Relaxed structures: P2/c ZnWO4(010) on P63/mmc BaNiO3(11-20)

2 cells of ZnWO4(010) on 1 of BaNiO3(11-20), with [100] along [0001]; the film is strained by +2.3% and −1.0% in the plane and −0.5% along its normal. The learned potential PET-MAD placed the film on the substrate, for up to three pairs of terminations. DFT then relaxed up to 6 Å on each side of the interface, with the rest of the substrate held and the rest of the film rigid, and the same atoms of each slab alone.

The interface (16 Ba, 16 Ni, 112 O, 16 W and 16 Zn atoms), relaxed in r2SCAN+rVV10:
176
Lattice="4.7635 0 0 0 9.7264 0 0 0 60.48" pbc="T T F"
O 3.559 0.714 7.856
O 1.175 9.013 7.855
Ni 2.368 0.001 9.031
Ni 4.75 0.001 9.031
O 1.179 1.463 9.071
Ba 3.561 2.979 9.1
Ba 1.193 6.75 9.096
O 3.559 8.264 9.07
O 3.561 0.742 10.329
O 1.179 8.983 10.331
O 1.192 4.148 10.43
O 3.573 5.578 10.432
O 3.572 3.42 11.724
Ni 0.001 4.863 11.705
Ni 2.382 4.864 11.705
O 1.192 6.306 11.727
Ba 1.184 1.584 11.846
Ba 3.575 8.141 11.846
O 1.192 4.156 12.958
O 3.574 5.57 12.958
O 3.573 0.721 13.385
O 1.191 9.005 13.385
Ni 0 0 14.634
Ni 2.382 0 14.634
O 1.191 1.442 14.634
Ba 3.573 3.242 14.634
Ba 1.191 6.484 14.634
O 3.573 8.284 14.634
O 3.573 0.721 15.883
O 1.191 9.005 15.883
O 1.191 4.142 16.193
O 3.573 5.584 16.193
Ba 1.191 1.621 17.442
O 3.573 3.421 17.442
Ni 0 4.863 17.442
Ni 2.382 4.863 17.442
O 1.191 6.305 17.442
Ba 3.573 8.105 17.442
O 1.191 4.142 18.691
O 3.573 5.584 18.691
O 3.573 0.721 19.001
O 1.191 9.005 19.001
Ni 0 0 20.25
Ni 2.382 0 20.25
O 1.191 1.442 20.25
Ba 3.573 3.242 20.25
Ba 1.191 6.484 20.25
O 3.573 8.284 20.25
O 3.573 0.721 21.498
O 1.191 9.005 21.498
O 1.191 4.142 21.809
O 3.573 5.584 21.809
Ba 1.191 1.621 23.057
O 3.573 3.421 23.057
Ni 0 4.863 23.057
Ni 2.382 4.863 23.057
O 1.191 6.305 23.057
Ba 3.573 8.105 23.057
O 1.191 4.142 24.306
O 3.573 5.584 24.306
O 3.559 0.706 24.691
O 1.179 9.02 24.691
Ni 2.369 0 25.943
Ni 4.751 0 25.942
O 1.178 1.435 25.923
Ba 3.556 3.246 25.853
Ba 1.209 6.479 25.853
O 3.56 8.29 25.923
O 3.561 0.706 27.204
O 1.177 9.02 27.204
O 1.226 4.131 27.361
O 3.564 5.594 27.361
O 3.583 3.422 28.55
Ni 0.013 4.863 28.579
Ni 2.395 4.862 28.643
O 1.208 6.303 28.55
Ba 1.166 1.817 28.67
Ba 3.598 7.908 28.669
O 1.148 4.168 29.837
O 3.643 5.557 29.837
O 1.226 1.417 31.341
O 3.536 3.057 31.34
O 1.263 6.666 31.341
O 3.572 8.305 31.342
Zn 0.017 4.863 31.46
Zn 0.018 9.724 32.131
W 2.329 2.412 32.419
W 2.47 7.31 32.42
O 1.323 3.951 32.821
O 3.475 5.771 32.821
O 3.389 0.928 33.015
O 1.409 8.794 33.016
O 1.323 1.496 34.129
O 3.379 3.313 34.058
O 1.419 6.408 34.058
O 3.474 8.225 34.129
W 2.399 4.861 34.513
W 2.398 9.724 34.625
Zn 4.75 2.441 35.299
Zn 0.046 7.28 35.299
O 1.181 4.137 35.605
O 3.617 5.583 35.605
O 3.611 0.75 35.707
O 1.187 8.97 35.708
O 1.177 1.71 37.016
O 3.621 3.147 37.017
O 1.177 6.573 37.016
O 3.621 8.01 37.017
Zn 0.017 4.86 37.359
Zn 0.017 9.724 37.359
W 2.397 2.43 38.114
W 2.397 7.293 38.114
O 3.424 0.896 38.572
O 1.373 3.965 38.573
O 3.424 5.759 38.572
O 1.373 8.828 38.573
O 1.373 1.533 39.757
O 3.423 3.328 39.759
O 1.373 6.396 39.757
O 3.423 8.191 39.759
W 2.397 4.861 40.216
W 2.397 9.724 40.216
Zn 0.017 2.428 40.971
Zn 0.017 7.292 40.971
O 3.621 0.716 41.314
O 1.175 4.142 41.314
O 3.621 5.58 41.314
O 1.175 9.005 41.314
O 1.177 1.71 42.674
O 3.621 3.147 42.675
O 1.177 6.573 42.674
O 3.621 8.01 42.675
Zn 0.017 4.86 43.017
Zn 0.017 9.724 43.017
W 2.397 2.43 43.772
W 2.397 7.293 43.772
O 3.424 0.896 44.23
O 1.373 3.965 44.231
O 3.424 5.759 44.23
O 1.373 8.828 44.231
O 1.373 1.533 45.415
O 3.423 3.328 45.417
O 1.373 6.396 45.415
O 3.423 8.191 45.417
W 2.397 4.861 45.874
W 2.397 9.724 45.874
Zn 0.017 2.428 46.629
Zn 0.017 7.292 46.629
O 3.621 0.716 46.972
O 1.175 4.142 46.972
O 3.621 5.58 46.972
O 1.175 9.005 46.972
O 1.179 1.693 48.319
O 3.618 3.165 48.319
O 1.179 6.556 48.319
O 3.618 8.028 48.319
Zn 0.017 4.861 48.692
Zn 0.017 9.724 48.692
W 2.4 2.428 49.4
W 2.4 7.291 49.4
O 3.422 0.913 49.881
O 1.376 3.948 49.885
O 3.422 5.776 49.881
O 1.376 8.811 49.885
O 1.354 1.491 51.052
O 3.438 3.363 51.055
O 1.354 6.354 51.052
O 3.438 8.226 51.055
W 2.39 4.856 51.591
W 2.39 9.719 51.591
Zn 0.011 2.421 52.063
Zn 0.011 7.284 52.063
O 3.541 0.886 52.618
O 1.242 3.965 52.621
O 3.541 5.749 52.618
O 1.242 8.828 52.621

The strained slab of P2/c ZnWO4(010) alone (64 O, 16 W and 16 Zn atoms), relaxed in r2SCAN+rVV10:
96
Lattice="4.7635 0 0 0 9.7264 0 0 0 34.56" pbc="T T F"
O 1.248 1.545 6.646
O 3.545 3.306 6.646
O 1.248 6.408 6.646
O 3.545 8.169 6.646
Zn 0.015 4.857 7.202
Zn 0.015 9.72 7.202
W 2.397 2.425 7.683
W 2.397 7.288 7.683
O 3.439 0.927 8.216
O 1.354 3.923 8.216
O 3.439 5.79 8.216
O 1.354 8.787 8.216
O 1.373 1.514 9.383
O 3.419 3.337 9.383
O 1.373 6.377 9.383
O 3.419 8.2 9.383
W 2.395 4.857 9.865
W 2.395 9.72 9.865
Zn 0.013 2.425 10.583
Zn 0.013 7.288 10.583
O 3.611 0.733 10.948
O 1.18 4.117 10.948
O 3.611 5.596 10.948
O 1.181 8.98 10.948
O 1.173 1.707 12.301
O 3.617 3.144 12.303
O 1.173 6.57 12.301
O 3.617 8.007 12.303
Zn 0.012 4.858 12.645
Zn 0.012 9.721 12.645
W 2.393 2.427 13.4
W 2.393 7.29 13.4
O 3.42 0.893 13.857
O 1.369 3.962 13.858
O 3.42 5.756 13.857
O 1.369 8.825 13.858
O 1.368 1.53 15.042
O 3.418 3.325 15.044
O 1.368 6.393 15.042
O 3.418 8.188 15.044
W 2.393 4.858 15.502
W 2.393 9.722 15.502
Zn 0.012 2.426 16.257
Zn 0.012 7.289 16.257
O 3.616 0.713 16.599
O 1.171 4.139 16.599
O 3.616 5.577 16.599
O 1.171 9.003 16.599
O 1.173 1.707 17.959
O 3.617 3.144 17.961
O 1.173 6.57 17.959
O 3.617 8.007 17.961
Zn 0.012 4.858 18.303
Zn 0.012 9.721 18.303
W 2.393 2.427 19.058
W 2.393 7.29 19.058
O 3.42 0.893 19.515
O 1.369 3.962 19.516
O 3.42 5.756 19.515
O 1.369 8.825 19.516
O 1.368 1.53 20.7
O 3.418 3.325 20.702
O 1.368 6.393 20.7
O 3.418 8.188 20.702
W 2.393 4.858 21.16
W 2.393 9.722 21.16
Zn 0.012 2.426 21.915
Zn 0.012 7.289 21.915
O 3.616 0.713 22.257
O 1.171 4.139 22.257
O 3.616 5.577 22.257
O 1.171 9.003 22.257
O 1.175 1.69 23.604
O 3.614 3.162 23.604
O 1.175 6.553 23.604
O 3.614 8.025 23.604
Zn 0.013 4.858 23.977
Zn 0.013 9.721 23.977
W 2.395 2.425 24.685
W 2.395 7.288 24.685
O 3.418 0.91 25.166
O 1.372 3.945 25.17
O 3.418 5.773 25.166
O 1.372 8.809 25.17
O 1.349 1.488 26.337
O 3.433 3.36 26.34
O 1.349 6.352 26.337
O 3.433 8.224 26.34
W 2.385 4.853 26.877
W 2.385 9.716 26.877
Zn 0.006 2.418 27.348
Zn 0.006 7.281 27.348
O 3.536 0.883 27.904
O 1.238 3.962 27.906
O 3.536 5.746 27.904
O 1.238 8.826 27.906
